Relaxed structures: amorphous SiO2/HfO2 with an oxide layer of 75% Ca and 25% U

Each slab has the added oxide between SiO2 below and HfO2 above. Learned potentials melted, quenched and relaxed it. DFT then relaxed only its middle, for up to 12 steps.

A slab (Ca6Hf24O108Si24U2), relaxed in r2SCAN:
164
Lattice="10.5 0 0 0 10.5 0 0 0 29" pbc="T T F"
O 7.487 4.775 5.256
O 4.785 4.361 5.366
O 6.222 2.207 5.529
O 2.153 3.563 5.726
O 9.976 4.324 5.69
O 9.567 6.902 5.721
Si 6.265 3.812 5.815
O 1.538 8.068 5.942
O 0.274 1.742 6.015
Si 8.825 5.439 6.019
O 9.984 9.557 6.111
O 6.051 10.086 6.088
O 8.296 1.01 6.182
Si 3.409 4.463 6.248
Si 0.625 3.317 6.26
O 2.889 5.972 6.27
O 4.306 8.141 6.346
Si 6.728 1.001 6.512
Si 10.488 8.053 6.46
Si 9.77 0.587 6.603
Si 2.859 7.511 6.71
Si 5.507 8.925 7.092
O 6.395 3.799 7.435
O 8.242 5.737 7.506
O 6.797 7.999 7.53
O 0.604 3.731 7.814
O 3.838 4.085 7.782
O 6.477 1.127 8.14
O 0.049 7.833 8.111
O 9.853 0.628 8.21
Si 7.15 6.618 8.323
O 2.609 7.785 8.294
Si 5.287 4.387 8.444
O 4.895 9.647 8.41
O 5.663 5.964 8.511
Si 1.255 8.273 9.099
Si 5.763 0.157 9.285
O 1.321 9.87 9.337
Si 0.835 3.558 9.384
Si 0.303 0.632 9.58
O 1.295 2.001 9.641
O 7.813 7.185 9.655
O 5.551 3.597 9.825
O 9.819 3.695 10.004
O 1.817 4.72 9.981
O 4.871 1.149 10.126
Ca 7.589 2.615 10.135
O 6.939 9.821 10.111
O 0.785 7.58 10.502
Si 7.4 8.345 10.708
O 9.987 0.672 10.939
O 4.102 6.142 10.926
Si 2.912 5.052 11.185
Si 4.686 2.362 11.267
O 3.557 3.591 11.388
O 9.435 5.793 11.396
Si 10.053 7.249 11.509
O 8.849 8.414 11.519
Si 9.699 4.192 11.61
O 6.213 7.741 11.569
O 6.133 2.353 12.026
O 3.811 8.509 12.029
O 8.323 3.51 12.056
Si 4.759 7.178 12.052
O 3.805 1.458 12.341
Ca 1.556 1.861 12.291
O 0.435 3.743 12.44
O 2.159 5.724 12.457
O 1.645 10.061 12.665
O 0.134 7.369 13.03
Ca 9.935 9.976 13.099
Si 2.883 9.216 13.174
O 4.989 6.477 13.478
Si 1.499 6.635 13.595
Hf 7.338 2.561 13.657
O 8.71 1.229 14.143
O 2.418 7.878 14.055
O 3.861 10.007 14.238
O 4.431 3.81 14.339
Hf 4.038 1.571 14.351
O 2.116 2.135 14.518
O 7.373 4.229 14.692
O 1.116 5.746 14.914
O 5.991 1.728 14.964
U 5.368 5.152 15.256
O 10.32 9.795 15.291
O 5.978 8.769 15.567
Ca 9.33 4.71 15.812
O 10.347 2.772 15.987
Hf 9.391 1.018 16.098
O 3.491 6.244 16.084
O 6.328 6.346 16.173
U 4.327 8.744 16.226
O 3.79 1.696 16.377
Si 1.939 5.907 16.369
O 2.551 9.174 16.403
Hf 1.835 2.42 16.491
O 7.796 1.845 17.084
Hf 0.429 9.008 17.079
O 0.881 0.792 17.222
Hf 5.764 1.851 17.154
O 5.216 3.995 17.217
O 1.701 4.492 17.179
O 1.122 7.033 17.157
O 9.098 9.982 17.514
O 5.289 10.409 17.595
O 8.658 4.977 17.838
O 4.314 8.075 18.274
O 2.547 2.453 18.614
O 1.535 9.36 18.658
O 9.835 7.828 18.833
O 5.921 2.438 19.103
Hf 8.549 6.265 19.23
O 7.242 7.841 19.197
Hf 1.481 0.744 19.264
Ca 8.375 2.836 19.251
Hf 5.143 4.207 19.273
Hf 8.549 9.387 19.334
O 0.136 2.538 19.398
Hf 1.428 3.987 19.369
Hf 5.094 9.505 19.383
Ca 1.55 7.431 19.596
O 3.273 5.038 19.829
O 3.429 0.036 19.93
O 6.806 5.114 19.867
O 10.477 5.413 19.904
O 6.877 10.428 19.906
O 10.183 0.026 19.994
O 1.582 3.854 21.534
O 5.084 3.851 21.533
O 8.579 3.853 21.532
O 1.586 9.104 21.538
O 5.079 9.102 21.532
O 8.581 9.102 21.535
O 1.581 1.131 21.73
O 5.08 1.13 21.731
O 8.581 1.129 21.729
O 1.582 6.382 21.729
O 5.082 6.379 21.727
O 8.582 6.381 21.729
Hf 3.33 0.017 22.02
Hf 6.829 0.017 22.017
Hf 10.331 0.018 22.02
Hf 3.331 5.267 22.015
Hf 6.831 5.267 22.015
Hf 10.331 5.269 22.016
Hf 1.581 2.604 23.119
Hf 5.081 2.605 23.12
Hf 8.58 2.605 23.117
Hf 1.583 7.853 23.121
Hf 5.082 7.854 23.117
Hf 8.582 7.854 23.12
O 3.329 1.458 23.546
O 6.831 1.459 23.541
O 10.33 1.459 23.544
O 3.332 3.899 23.491
O 6.831 3.901 23.493
O 10.328 3.901 23.49
O 3.333 6.706 23.542
O 6.832 6.708 23.541
O 10.332 6.708 23.543
O 3.334 9.149 23.497
O 10.33 9.15 23.495
O 6.829 9.15 23.491

A slab (Ca6Hf24O108Si24U2), relaxed in r2SCAN:
164
Lattice="10.5 0 0 0 10.5 0 0 0 29" pbc="T T F"
O 8.751 1.072 5.198
O 0.899 1.515 5.315
O 9.747 3.645 5.406
O 7.981 8.925 5.476
O 6.188 0.344 5.676
O 3.649 1.097 5.73
O 9.071 6.394 5.682
Si 9.928 2.061 5.786
Si 7.746 10.481 5.915
O 7.373 4.471 6.054
Si 8.949 4.845 6.187
Si 2.13 1.106 6.313
Si 8.864 7.868 6.357
O 10.311 8.581 6.436
Si 5.07 1.144 6.528
O 5.533 2.681 6.694
O 1.906 10.106 6.89
Si 6.373 3.944 7.205
O 9.815 1.931 7.415
O 2.064 2.247 7.447
O 8.029 0.079 7.521
O 5.334 5.141 7.546
Si 0.784 9.171 7.573
O 9.45 4.824 7.744
O 8.181 7.773 7.842
O 4.922 0.519 8.028
O 1.421 7.861 8.259
Si 9.256 0.728 8.354
O 7.304 3.575 8.499
O 10.433 10.126 8.585
O 3.167 4.187 8.695
Si 4.35 5.271 8.814
Si 2.384 2.801 8.91
O 3.718 6.763 8.894
Si 8.527 4.562 9.051
Si 7.821 7.545 9.369
Si 2.255 7.25 9.515
Si 4.766 0.902 9.625
O 0.998 2.898 9.705
O 8.289 6.027 9.706
O 6.253 7.446 9.722
O 9.136 1.353 9.821
O 3.288 1.738 9.777
O 5.907 1.783 10.257
O 9.157 3.806 10.301
O 5.137 5.125 10.257
O 1.56 6.001 10.329
O 8.343 8.807 10.26
Si 10.098 2.512 10.446
O 4.517 9.98 10.39
O 2.188 8.473 10.605
Si 5.668 6.522 10.922
O 4.576 7.487 11.6
Si 4.777 9.133 11.741
Si 7.973 9.243 11.813
O 0.083 2.211 11.928
Si 1.512 5.382 11.867
Ca 2.419 1.988 12.092
Ca 6.239 2.84 12.111
O 6.716 6.036 12.069
O 6.366 9.331 12.123
O 2.543 4.24 12.218
O 10.44 5.057 12.23
O 8.635 0.102 12.295
O 1.016 0.042 12.588
O 8.578 7.901 12.582
U 1.613 8.698 12.592
O 1.951 6.659 12.846
O 3.621 9.449 12.828
O 4.419 1.699 12.964
O 8.559 3.014 13.153
Si 7.65 6.734 13.232
Si 9.505 4.34 13.364
Hf 9.749 1.249 13.572
O 8.461 5.494 13.883
O 6.761 7.462 14.311
O 5.451 3.471 14.405
O 0.929 8.659 14.356
Si 4.446 2.186 14.503
O 10.482 3.874 14.54
Ca 3.593 5.132 14.546
O 9.092 10.289 14.848
O 3.006 2.873 14.968
O 0.689 1.281 15.091
O 4.883 0.951 15.48
Ca 6.954 10.165 15.512
O 4.98 8.743 15.589
O 5.252 6.01 15.825
Si 5.948 7.45 15.775
Hf 1.195 3.252 15.939
Ca 6.863 4.268 15.933
O 8.356 2.294 16.02
Hf 0.212 9.882 15.985
O 1.832 5.223 16.14
O 2.145 9.048 16.58
O 10.021 8.084 16.656
Hf 3.894 10.055 16.709
O 7.11 8.037 16.778
Hf 1.352 7.018 17.213
O 2.946 1.17 17.487
O 10.085 0.358 17.637
O 7.077 0.451 17.614
O 0.005 3.193 17.58
O 7.421 5.644 17.648
U 8.552 2.044 17.932
O 6.831 3.168 17.997
O 10.325 5.917 17.959
Hf 8.629 7.21 18.007
O 3.07 6.747 18.171
O 4.828 9.379 18.357
O 4.316 3.522 18.718
O 0.87 8.412 18.928
Hf 3.252 1.91 19.244
O 8.369 8.84 19.188
Hf 6.953 4.74 19.346
Hf 6.58 10.064 19.271
O 1.87 3.477 19.417
Hf 0.093 4.495 19.383
Hf 3.357 5.114 19.367
Hf 10.31 9.931 19.446
O 8.754 3.513 19.52
Ca 3.023 8.599 19.632
O 8.496 0.83 19.812
O 1.534 0.62 19.895
O 5.069 0.928 19.915
O 5.184 5.864 19.903
O 8.481 6.072 19.885
O 1.506 5.919 20
O 3.299 4.738 21.529
O 6.8 4.74 21.527
O 10.307 4.746 21.532
O 3.301 9.99 21.524
O 6.805 9.989 21.525
O 10.3 9.995 21.526
O 3.302 2.016 21.721
O 6.804 2.016 21.721
O 10.302 2.023 21.718
O 3.302 7.265 21.723
O 6.804 7.266 21.721
O 10.304 7.271 21.72
Hf 1.55 0.905 22.007
Hf 5.052 0.903 22.008
Hf 8.554 0.903 22.01
Hf 1.552 6.153 22.015
Hf 5.052 6.152 22.012
Hf 8.554 6.154 22.011
Hf 3.301 3.488 23.112
Hf 6.803 3.487 23.11
Hf 10.303 3.489 23.113
Hf 3.303 8.739 23.109
Hf 6.804 8.739 23.11
Hf 10.303 8.741 23.111
O 1.55 2.339 23.536
O 5.053 2.339 23.535
O 8.554 2.34 23.538
O 1.553 4.782 23.491
O 5.051 4.78 23.485
O 8.55 4.781 23.482
O 1.553 7.593 23.539
O 5.053 7.59 23.535
O 8.554 7.59 23.538
O 1.551 10.034 23.479
O 5.052 10.031 23.481
O 8.551 10.032 23.485

A slab (Ca6Hf24O108Si24U2), relaxed in r2SCAN:
164
Lattice="10.5 0 0 0 10.5 0 0 0 30" pbc="T T F"
O 8.5 3.417 5.325
O 6.526 1.433 5.843
Si 7.221 2.867 6.244
O 3.839 0.305 6.413
O 5.876 3.805 6.457
Si 9.366 3.855 6.714
Si 5.399 0.698 6.809
O 0.466 3.497 6.934
O 9.153 5.465 6.867
O 6.089 9.77 7.077
O 1.533 9.385 7.264
Si 2.679 0.043 7.561
O 8.234 2.994 7.596
O 3.312 3.668 7.557
O 7.688 7.738 7.655
O 1.906 1.447 7.792
Si 4.943 3.433 7.768
Si 1.785 3.06 7.859
O 5.182 1.82 8
Si 8.811 6.591 7.987
O 10.291 7.312 8.18
Si 6.584 8.789 8.244
Si 1.046 8.331 8.443
O 5.672 4.279 8.947
O 2.461 7.602 8.886
O 5.242 8.067 8.867
O 3.459 9.999 8.906
O 8.081 5.749 9.185
O 7.314 9.8 9.293
O 1.367 3.552 9.356
Si 3.756 8.474 9.438
O 0.505 9.265 9.657
Si 6.853 4.877 9.89
O 5.321 0.387 10.43
O 3.383 2.364 10.579
Si 6.807 10.315 10.727
Si 2.197 3.508 10.797
O 7.399 3.634 10.787
O 6.186 5.951 10.895
O 3.843 8.464 11.054
O 7.664 1.077 11.25
O 9.621 7.693 11.183
Si 0.161 8.921 11.2
Si 4.373 1.323 11.328
O 2.6 4.981 11.297
O 6.833 9.046 11.735
Si 7.067 2.464 11.847
O 1.551 8.345 11.82
O 1.274 2.91 11.997
O 5.445 2.275 12.133
Ca 4.314 6.193 12.15
U 7.668 7.156 12.158
O 10.31 10.169 12.197
O 3.579 0.242 12.286
Ca 0.52 5.948 12.433
Si 2.907 9.156 12.394
O 8.668 5.62 12.512
O 7.701 2.715 13.314
O 3.562 8.05 13.433
O 6.213 6.831 13.48
Si 1.192 2.999 13.638
O 8.714 8.1 13.678
Si 0.44 10.488 13.689
O 1.949 9.889 13.75
O 0.509 1.562 14.006
O 0.346 4.281 14.043
O 7.833 0.206 14.069
O 2.651 3.043 14.436
O 1.204 6.901 14.416
O 3.651 5.846 14.536
Si 7.627 1.732 14.605
Si 8.51 9.356 14.637
Si 2.731 7.247 14.659
Ca 3.384 0.899 14.929
O 10.069 9.818 14.903
O 6.086 1.692 15.185
Ca 5.482 7.266 15.601
O 8.593 2.21 15.784
O 7.485 8.724 15.781
Ca 10.464 5.448 15.884
Hf 3.448 4.382 15.953
O 3.187 8.023 15.984
O 1.958 0.819 16.618
Si 5.583 1.646 16.744
O 4.38 2.735 16.711
O 9.811 7.599 16.68
O 4.959 5.421 16.889
O 4.856 0.203 16.996
O 1.92 5.045 16.952
Ca 1.633 9.024 17.242
O 8.808 10.385 17.318
U 8.474 8.516 17.686
O 6.747 1.744 17.847
Hf 8.827 1.969 17.782
O 9.552 3.859 17.936
Si 1.849 1.51 18.045
O 7.367 6.544 18.155
O 0.279 1.252 18.513
O 2.234 3.028 18.571
O 6.936 4 18.827
Hf 5.45 5.339 18.838
O 3.47 8.697 18.847
O 6.697 9.225 18.764
O 10.285 8.999 18.915
O 2.926 0.755 19.033
O 10.452 6.117 18.986
Hf 4.761 10.27 19.015
Hf 1.684 5.059 19.111
O 3.503 5.842 19.142
Hf 8.636 5.155 19.22
O 8.511 1.57 19.861
O 5.102 1.409 20.22
O 5.54 6.781 20.25
Hf 10.332 0.417 20.393
Hf 6.768 2.685 20.391
O 8.538 6.928 20.444
Hf 3.583 7.545 20.42
Hf 3.032 2.38 20.524
Hf 10.483 7.72 20.491
Hf 6.967 8.198 20.529
O 5.073 3.99 20.643
O 1.731 6.767 20.572
O 1.855 4.082 20.84
O 8.347 4.142 20.903
O 5.057 9.212 20.882
O 1.177 9.382 20.935
O 8.666 9.474 20.944
O 1.396 1.456 20.982
O 3.291 2.853 22.541
O 6.788 2.857 22.544
O 10.294 2.861 22.539
O 3.293 8.105 22.532
O 6.792 8.109 22.536
O 10.292 8.111 22.54
O 3.294 0.132 22.734
O 6.794 0.136 22.729
O 10.294 0.137 22.726
O 3.292 5.379 22.728
O 6.794 5.384 22.731
O 10.291 5.388 22.737
Hf 1.539 4.269 23.023
Hf 5.042 4.264 23.022
Hf 8.543 4.271 23.024
Hf 1.543 9.519 23.018
Hf 5.044 9.518 23.018
Hf 8.544 9.52 23.019
Hf 3.293 1.602 24.125
Hf 6.794 1.602 24.124
Hf 10.294 1.604 24.121
Hf 3.294 6.853 24.116
Hf 6.793 6.855 24.119
Hf 10.293 6.858 24.125
O 1.541 0.454 24.547
O 5.046 0.456 24.546
O 8.544 0.454 24.547
O 1.539 2.896 24.497
O 5.038 2.897 24.501
O 8.545 2.896 24.495
O 1.545 5.707 24.548
O 5.043 5.706 24.542
O 1.545 8.148 24.491
O 5.042 8.147 24.49
O 8.542 8.149 24.492
O 8.541 5.708 24.553

A slab (Ca6Hf24O108Si24U2), relaxed in r2SCAN:
164
Lattice="10.5 0 0 0 10.5 0 0 0 29" pbc="T T F"
O 1.021 2.878 5.314
O 8.848 3.365 5.293
O 9.662 0.844 5.444
O 8.934 8.699 5.441
O 3.728 3.622 5.479
O 1.872 5.429 5.5
O 8.555 5.945 5.523
O 5.6 1.878 5.782
Si 10.038 2.383 5.833
O 6.349 4.383 5.775
Si 2.183 3.877 5.909
Si 7.954 4.515 6.04
O 3.03 7.819 6.128
Si 5.149 3.364 6.227
Si 9.135 7.288 6.242
Si 8.817 10.15 6.176
O 4.617 9.996 6.296
O 7.244 10.468 6.292
O 0.26 7.228 6.42
Si 1.817 6.752 6.455
Si 5.798 0.552 6.672
Si 4.233 8.568 6.962
O 5.679 7.827 7.157
O 10.024 2.492 7.461
O 2.139 3.711 7.53
O 8.223 7.359 7.601
O 8.171 4.303 7.655
O 9.385 9.998 7.677
O 4.959 3.397 7.855
O 2.187 6.271 7.967
O 5.723 0.973 8.254
Si 6.803 7.678 8.326
Si 9.48 3.697 8.403
O 0.044 4.913 8.506
O 3.749 8.803 8.476
O 1.15 9.013 8.474
Si 1.66 4.864 8.562
Si 5.261 2.343 9.047
O 6.914 9.224 9.03
Si 10.202 9.527 8.958
O 6.637 6.602 9.438
Si 2.479 9.019 9.417
O 8.96 3.233 9.819
O 10.424 0.312 9.901
Ca 8.754 6.274 9.91
O 9.546 8.385 9.908
O 4.015 2.104 10.046
O 6.439 2.837 10.075
O 2.054 4.662 10.084
O 2.719 10.418 10.182
Si 6.792 9.91 10.473
O 2.446 7.894 10.555
O 5.386 0.086 10.798
O 7.984 0.819 10.804
Si 7.836 2.571 10.785
Si 3.88 0.739 10.928
Si 9.753 0.547 11.326
O 10.318 2.005 11.614
O 4.826 7.235 11.599
O 7.074 8.812 11.62
Si 1.819 4.658 11.727
O 0.121 4.607 11.947
O 7.575 6.26 11.858
Si 3.232 7.439 11.903
Si 6.372 7.342 12.075
O 8.23 3.24 12.228
O 2.459 6.075 12.249
O 2.391 3.393 12.425
O 3.567 0.729 12.508
Si 9.948 3.238 12.611
O 9.658 10.122 12.58
Ca 9.127 7.961 12.793
O 3.104 8.616 13.034
O 5.57 4.663 13.716
O 6.475 7.423 13.689
Si 3.181 10.126 13.694
O 10.26 2.753 14.082
U 7.218 5.153 14.196
O 9.055 5.795 14.222
O 1.852 0.135 14.426
Ca 2.135 2.54 14.376
O 1.322 5.729 14.597
O 10.186 8.283 14.682
Ca 10.042 0.383 14.84
O 4.399 10.185 14.807
O 7.475 3.352 15.424
O 7.278 0.099 15.624
O 4.054 2.651 15.58
Ca 5.97 8.412 15.628
U 0.202 6.622 15.701
Hf 5.414 1.173 15.94
O 7.028 6.181 15.998
O 1.726 7.752 16.693
O 1.358 1.858 16.861
Ca 2.892 9.777 16.974
O 9.288 1.195 17.17
Hf 8.265 3.094 17.225
O 1.586 4.891 17.203
O 9.456 4.877 17.193
O 9.668 7.611 17.206
O 4.336 7.833 17.257
O 5.503 10.093 17.296
O 4.135 4.825 17.417
O 3.874 1.259 17.492
Hf 2.943 3.06 17.485
O 7.242 8.317 17.587
O 6.677 1.773 17.723
Hf 7.721 10.301 17.696
Hf 2.908 6.445 17.755
Hf 7.938 6.371 17.845
O 7.081 4.4 18.179
O 1.225 9.975 18.521
Hf 0.337 1.357 18.587
Hf 0.263 4.739 18.877
Hf 0.165 8.318 18.914
Hf 5.485 8.394 18.902
Hf 5.164 0.982 19.013
Hf 5.346 4.853 19.011
O 1.516 3.042 19.086
O 9.42 2.997 19.136
O 1.336 6.595 19.1
O 6.466 6.584 19.197
O 9.257 9.855 19.2
O 4.319 2.992 19.311
O 9.298 6.396 19.413
O 3.996 9.854 19.436
O 6.639 10.104 19.434
O 4.009 6.471 19.455
O 5.217 1.224 21.046
O 10.464 1.221 21.026
O 5.215 4.722 21.045
O 10.464 4.716 21.03
O 5.217 8.218 21.044
O 10.465 8.222 21.028
O 2.689 1.22 21.233
O 7.936 1.217 21.23
O 2.69 4.716 21.236
O 7.935 4.719 21.223
O 2.691 8.221 21.235
O 7.936 8.217 21.22
Hf 3.807 2.968 21.531
Hf 9.053 2.968 21.508
Hf 3.808 6.47 21.528
Hf 9.055 6.468 21.508
Hf 3.805 9.971 21.527
Hf 9.053 9.967 21.507
Hf 1.212 1.218 22.616
Hf 6.472 1.216 22.627
Hf 1.216 4.715 22.618
Hf 6.472 4.718 22.625
Hf 1.216 8.219 22.616
Hf 6.473 8.215 22.623
O 5.178 2.972 23.005
O 7.62 2.969 23.041
O 10.422 2.967 22.983
O 2.362 6.468 23.045
O 5.176 6.469 23.004
O 7.621 6.468 23.039
O 10.423 6.469 22.982
O 2.361 9.968 23.049
O 5.176 9.971 23
O 7.62 9.962 23.041
O 10.42 9.973 22.982
O 2.364 2.965 23.052

A slab (Ca6Hf24O108Si24U2), relaxed in r2SCAN:
164
Lattice="10.5 0 0 0 10.5 0 0 0 29" pbc="T T F"
O 0.058 4.29 5.096
O 0.013 8.662 5.088
O 9.067 2.102 5.205
O 8.322 10.027 5.167
O 1.52 6.485 5.339
O 8.272 7.332 5.362
O 2.578 8.879 5.428
O 6.614 1.457 5.486
O 2.605 4.09 5.461
O 8.034 4.657 5.558
Si 9.034 8.709 5.737
Si 8.101 0.973 5.841
Si 9.26 3.594 5.765
Si 1.323 4.971 5.836
Si 1.286 8.006 5.816
O 4.25 2.17 5.945
O 4.821 10.1 5.851
O 4.728 7.453 5.982
Si 5.319 1.043 6.341
O 4.949 4.838 6.284
Si 3.943 8.838 6.278
Si 3.852 3.66 6.373
Si 8.076 6.075 6.365
Si 5.199 6.271 6.988
O 6.773 6.34 7.249
O 9.481 3.463 7.382
O 9.29 6.03 7.447
O 1.049 8.034 7.429
O 9.126 8.83 7.362
O 8.233 0.871 7.463
O 1.112 4.947 7.464
O 5.707 0.946 7.931
O 3.523 3.583 7.934
O 3.565 8.89 7.857
Si 10.117 4.784 8.086
O 4.507 6.543 8.435
Si 10.39 8.672 8.365
Si 7.152 0.854 8.682
O 1.491 1.993 8.71
O 0.293 10.153 8.908
Si 3.947 7.889 9.081
Si 2.72 2.994 9.184
O 7.551 2.336 9.534
O 9.753 4.361 9.596
O 7.225 10.139 9.638
Si 0.636 1.007 9.678
O 10.12 7.752 9.686
O 2.606 7.598 9.957
O 3.63 2.095 10.184
Si 8.871 3.069 10.186
O 2.263 4.186 10.189
O 5.138 8.139 10.178
O 9.866 1.772 10.323
O 3.95 10.207 10.771
O 1.533 0.653 11.021
Si 3.135 0.989 11.251
O 6.994 5.891 11.273
Si 9.993 7.782 11.32
Si 4.809 9.063 11.477
Ca 7.738 0.065 11.627
Si 2.412 7.443 11.555
O 8.566 3.75 11.652
Si 2.516 4.278 11.812
O 9.613 6.271 11.858
O 9.234 9.022 11.928
Si 8.237 5.344 12.036
O 2.494 5.914 12.044
O 1.011 8.084 11.982
Ca 5.078 5.966 12.105
O 3.711 8.103 12.296
O 4.031 3.937 12.35
O 5.962 9.472 12.46
O 1.468 3.513 12.702
O 3.36 1.24 12.807
Ca 0.263 10.355 13.142
O 8.874 1.142 13.235
O 8.087 5.256 13.687
Ca 0.032 4.576 13.901
O 6.064 2.331 13.966
Hf 4.165 2.626 14.022
O 5.361 6.722 14.281
Hf 7.884 1.907 14.629
O 8.061 7.82 14.598
Ca 6.129 9.123 14.664
O 9.144 3.332 15.242
O 3.89 4.319 15.19
O 2.532 6.729 15.248
O 0.586 10.382 15.285
O 7.502 0.241 15.645
U 7.909 6.294 15.607
O 9.972 6.308 15.615
O 4.166 9.338 15.563
O 3.668 1.528 15.739
U 4.335 6.211 15.841
O 1.074 4.231 15.976
O 6.226 5.039 16.157
Si 3.997 0.086 16.536
O 6.407 7.653 16.601
Hf 1.162 6.264 16.755
Hf 10.017 3.532 17.005
Hf 0.704 10.43 17.131
Ca 2.715 3.001 17.276
O 5.372 0.364 17.391
O 7.689 2.427 17.409
O 0.54 1.934 17.495
O 8.393 5.015 17.513
O 3.067 5.644 17.495
O 1.148 8.127 17.545
Hf 7.348 0.485 17.607
O 2.753 10.409 17.64
O 9.26 10.103 17.778
Hf 6.553 4.047 18.036
O 0.288 5.081 18.22
O 4.257 8.139 18.297
O 4.671 3.586 18.369
O 8.311 7.419 18.607
Hf 6.182 7.896 18.567
O 5.772 5.928 18.835
Hf 2.519 8.573 19.094
O 7.05 9.663 19.197
Hf 3.769 5.188 19.426
Hf 9.256 5.781 19.403
Hf 9.391 8.969 19.469
O 0.855 9.852 19.581
O 2.421 3.825 19.829
O 7.295 3.85 19.868
O 10.447 7.251 19.95
O 2.575 6.747 20.086
O 8.213 1.008 20.808
O 3.229 9.362 20.875
O 0.343 1.626 21.023
O 10.442 4.851 21.04
O 8.247 5.946 21.156
O 8.419 8.777 21.212
O 4.83 5.16 21.272
O 5.734 8.534 21.353
Hf 1.338 3.329 21.518
Hf 6.322 3.641 21.538
Hf 6.764 10.38 21.621
Hf 1.623 10.483 21.553
O 5.627 1.719 21.693
Hf 1.23 6.59 21.775
O 0.772 8.559 21.889
O 2.65 1.879 22.045
Hf 6.901 7.063 22.3
Hf 9.321 1.565 22.463
O 2.266 4.785 22.524
O 7.955 3.06 22.585
Hf 9.11 4.873 22.68
Hf 4.109 8.7 22.756
Hf 9.494 8.843 22.922
O 6.832 5.136 22.987
O 2.813 7.113 22.982
O 8.144 0.021 23.129
O 0.142 0.115 23.074
Hf 4.236 1.47 23.126
O 10.418 3.253 23.106
Hf 4.12 5.373 23.087
O 10.193 6.533 23.166
O 5.428 10.28 23.247
O 2.915 10.262 23.286
O 5.198 7.086 23.52
O 4.567 3.42 23.601
O 7.96 7.821 23.693

A slab (Ca6Hf24O108Si24U2), relaxed in r2SCAN:
164
Lattice="10.5 0 0 0 10.5 0 0 0 29" pbc="T T F"
O 4.976 3.59 5.225
O 7.311 4.863 5.277
O 5.118 6.359 5.286
O 6.064 8.851 5.338
O 5.819 0.955 5.426
O 8.697 2.614 5.531
O 8.28 0.032 5.558
O 0.345 1.408 5.604
O 3.318 1.573 5.704
Si 5.746 4.946 5.742
O 3.46 8.271 5.941
Si 4.845 2.131 5.977
O 9.864 5.05 6.035
Si 5.002 7.804 6.015
Si 6.719 10.214 5.962
Si 9.296 1.217 6.107
Si 8.514 4.124 6.089
Si 1.825 1.175 6.282
O 1.703 10.051 6.287
O 1.164 7.209 6.492
Si 2.095 8.552 6.767
Si 0.31 5.913 7.066
O 5.679 4.941 7.374
O 5.481 2.404 7.487
O 1.847 2.175 7.57
O 7.958 3.794 7.586
O 5.318 7.782 7.615
O 6.62 9.999 7.599
O 9.252 0.925 7.737
O 1.253 4.799 7.799
Si 6.4 3.652 8.058
O 9.771 6.56 8.092
O 2.117 8.838 8.366
Si 1.799 3.466 8.548
Si 5.643 9.071 8.549
O 8.858 8.914 8.766
O 4.357 10.012 8.866
Si 9.113 10.497 9.027
O 3.32 3.693 9.069
Si 9.515 7.486 9.372
O 5.957 3.77 9.611
Si 3.074 9.208 9.623
O 0.021 0.22 9.806
O 0.891 3.34 9.854
O 8.005 0.726 9.981
O 8.191 6.782 10.04
O 6.256 8.621 9.966
Si 4.434 3.83 10.198
O 0.237 7.551 10.362
O 3.436 7.999 10.599
O 2.389 10.261 10.728
Si 7.208 7.704 10.89
O 4.223 5.271 10.958
Si 0.893 0.208 11.137
O 9.264 2.829 11.185
Si 8.155 1.672 11.286
O 4.29 2.741 11.431
Si 0.365 3.092 11.359
Ca 1.733 6.51 11.547
O 6.773 2.347 11.608
O 6.352 6.736 11.847
O 8.11 8.705 11.795
O 0.997 1.656 11.858
Si 5.115 5.778 12.233
O 0.096 9.776 12.244
O 0.744 4.222 12.421
Si 5.532 2.773 12.489
O 8.46 0.728 12.568
Ca 3.767 8.796 12.711
Si 8.976 9.713 12.67
O 5.744 4.375 12.886
O 4.271 6.584 13.307
O 1.759 7.978 13.312
O 5.833 9.333 13.721
O 5.603 2.034 13.909
O 9.122 9.291 14.199
O 7.865 5.622 14.543
Hf 0.637 8.981 14.472
Ca 0.433 3.395 14.603
O 3.571 0.165 14.695
O 8.705 2.793 14.75
O 0.936 0.596 14.953
Ca 5.808 6.97 14.993
U 7.072 3.737 15.155
U 5.664 10.463 15.293
Si 2.331 0.23 15.766
O 5.578 4.756 15.8
O 10.386 7.848 15.928
O 0.089 5.052 16.018
Hf 9.041 6.321 16.071
O 5.036 8.754 16.145
O 1.991 9.16 16.144
Ca 9.127 0.919 16.338
O 6.644 1.86 16.281
O 7.29 9.876 16.288
O 7.886 4.466 16.947
O 7.282 7.069 16.878
O 2.625 1.145 17.029
O 0.097 2.83 17.378
Hf 0.974 8.237 17.797
O 9.849 6.65 17.95
O 5.057 6.854 17.946
O 0.072 10.316 17.893
O 1.884 6.469 17.988
Hf 6.245 8.491 17.967
O 5.271 10.486 17.952
O 5.326 3.323 18.122
Hf 0.624 4.845 18.065
Hf 6.17 5.234 18.079
Hf 6.374 1.6 18.297
Hf 1.217 1.651 18.473
O 8.178 1.008 18.572
O 2.194 3.695 18.735
O 2.556 9.024 18.906
O 7.957 8.633 19.148
O 7.452 5.619 19.457
Ca 3.513 6.894 19.531
Hf 3.929 3.229 19.638
Hf 3.924 10.242 19.588
Hf 9.353 10.209 19.572
O 2.816 1.429 19.745
Hf 8.964 6.781 19.713
O 10.412 5.213 19.947
O 10.476 8.452 19.902
O 5.215 8.672 19.927
O 4.862 4.994 19.952
O 0.047 1.304 20.072
O 5.328 1.558 20.056
O 4.012 3.276 21.707
O 9.263 3.272 21.707
O 4.014 6.769 21.702
O 9.262 6.774 21.702
O 4.012 10.285 21.7
O 9.26 10.284 21.698
O 1.287 3.274 21.906
O 6.538 3.271 21.896
O 1.284 6.771 21.899
O 6.536 6.767 21.903
O 1.285 10.275 21.896
O 6.534 10.27 21.899
Hf 0.169 1.524 22.191
Hf 5.419 1.521 22.188
Hf 0.171 5.02 22.194
Hf 5.419 5.017 22.193
Hf 0.172 8.524 22.186
Hf 5.425 8.519 22.189
Hf 2.755 3.272 23.293
Hf 8.002 3.268 23.289
Hf 2.757 6.771 23.285
Hf 8.007 6.768 23.288
Hf 2.756 10.276 23.283
Hf 8.007 10.273 23.285
O 1.603 1.521 23.717
O 4.045 1.524 23.662
O 6.852 1.521 23.714
O 9.294 1.52 23.663
O 1.606 5.025 23.72
O 4.047 5.023 23.666
O 6.855 5.016 23.718
O 9.294 5.023 23.662
O 1.61 8.524 23.708
O 4.049 8.525 23.655
O 6.86 8.519 23.714
O 9.299 8.525 23.655
